Relaxed structures: Fm-3m TaC(100) on I-42m V3S(110)

3 cells of TaC(100) on 1 of V3S(110), with [001] along [001]; the film is strained by +1.5% and −0.7% in the plane and +0.1% along its normal. The learned potential PET-MAD placed the film on the substrate, for up to three pairs of terminations. DFT then relaxed up to 6 Å on each side of the interface, with the rest of the substrate held and the rest of the film rigid, and the same atoms of each slab alone.

The interface (18 C, 8 S, 18 Ta and 24 V atoms), relaxed in r2SCAN+rVV10:
68
Lattice="4.5212 0 0 2.2606 6.6343 0 0 0 38.4" pbc="T T F"
V 5.488 6.63 6.92
S 2.325 4.764 7.048
S 4.582 1.863 7.052
V 2.299 2.426 7.22
V 4.562 4.202 7.225
V 3.44 6.63 8.015
V 3.38 1.239 9.259
V 1.056 2.585 9.269
V 3.315 4.04 9.276
V 5.641 5.39 9.26
V 3.487 6.633 10.489
S 4.536 1.897 11.208
S 2.277 4.738 11.213
V 2.261 2.373 11.616
V 4.521 4.261 11.616
V 3.428 0 11.899
V 1.167 0 13.221
V 4.522 2.36 13.535
V 2.263 4.262 13.536
S 2.263 1.919 13.97
S 4.525 4.713 13.957
V 5.686 6.629 14.676
V 1.075 1.174 15.865
V 3.37 2.66 15.882
V 5.637 3.937 15.853
V 3.336 5.421 15.863
V 5.735 6.602 17.14
S 2.171 2.023 17.718
S 4.433 4.54 17.701
V 4.42 2.29 18.399
V 2.159 4.279 18.396
V 3.732 6.598 18.461
Ta 1.924 2.161 20.435
C 4.176 2.18 20.388
C 1.915 4.387 20.385
Ta 4.183 4.406 20.438
C 4.142 6.599 20.409
Ta 6.373 6.6 20.409
C 1.902 2.178 22.606
Ta 4.169 2.176 22.587
Ta 1.907 4.388 22.585
C 4.159 4.389 22.604
Ta 4.155 6.601 22.612
C 6.416 6.6 22.602
Ta 1.894 2.177 24.835
C 4.153 2.177 24.833
C 1.9 4.389 24.832
Ta 4.158 4.39 24.834
C 4.159 6.6 24.843
Ta 6.416 6.599 24.825
C 1.899 2.176 27.061
Ta 4.159 2.176 27.061
Ta 1.899 4.387 27.061
C 4.159 4.387 27.061
Ta 4.159 6.599 27.061
C 6.42 6.599 27.061
Ta 1.898 2.175 29.231
Ta 4.159 4.386 29.231
Ta 6.419 6.598 29.231
C 4.157 2.174 29.307
C 1.896 4.386 29.307
C 4.157 6.597 29.307
Ta 4.162 2.177 31.363
Ta 1.901 4.389 31.363
Ta 4.162 6.6 31.363
C 1.901 2.176 31.583
C 4.161 4.387 31.583
C 6.422 6.598 31.583

The strained slab of Fm-3m TaC(100) alone (18 C and 18 Ta atoms), relaxed in r2SCAN+rVV10:
36
Lattice="4.5212 0 0 2.2606 6.6343 0 0 0 25.6" pbc="T T F"
C 4.203 2.076 7.174
C 1.943 4.288 7.174
C 4.203 6.499 7.174
Ta 1.943 2.076 7.368
Ta 4.203 4.288 7.368
Ta 6.464 6.499 7.368
C 1.942 2.076 9.434
C 4.203 4.288 9.434
C 6.463 6.499 9.434
Ta 4.203 2.076 9.495
Ta 1.942 4.288 9.495
Ta 4.203 6.499 9.495
Ta 1.943 2.077 11.649
Ta 4.203 4.288 11.649
Ta 6.464 6.5 11.649
C 4.204 2.077 11.702
C 1.943 4.289 11.702
C 4.204 6.5 11.702
C 1.942 2.076 13.909
Ta 4.203 2.076 13.909
Ta 1.943 4.288 13.909
C 4.203 4.288 13.909
Ta 4.203 6.499 13.909
C 6.464 6.499 13.909
Ta 1.942 2.075 16.079
Ta 4.202 4.287 16.079
Ta 6.463 6.498 16.079
C 4.201 2.075 16.155
C 1.94 4.286 16.155
C 4.201 6.498 16.155
Ta 4.205 2.078 18.211
Ta 1.945 4.289 18.211
Ta 4.205 6.501 18.211
C 1.944 2.076 18.431
C 4.205 4.287 18.431
C 6.466 6.499 18.431
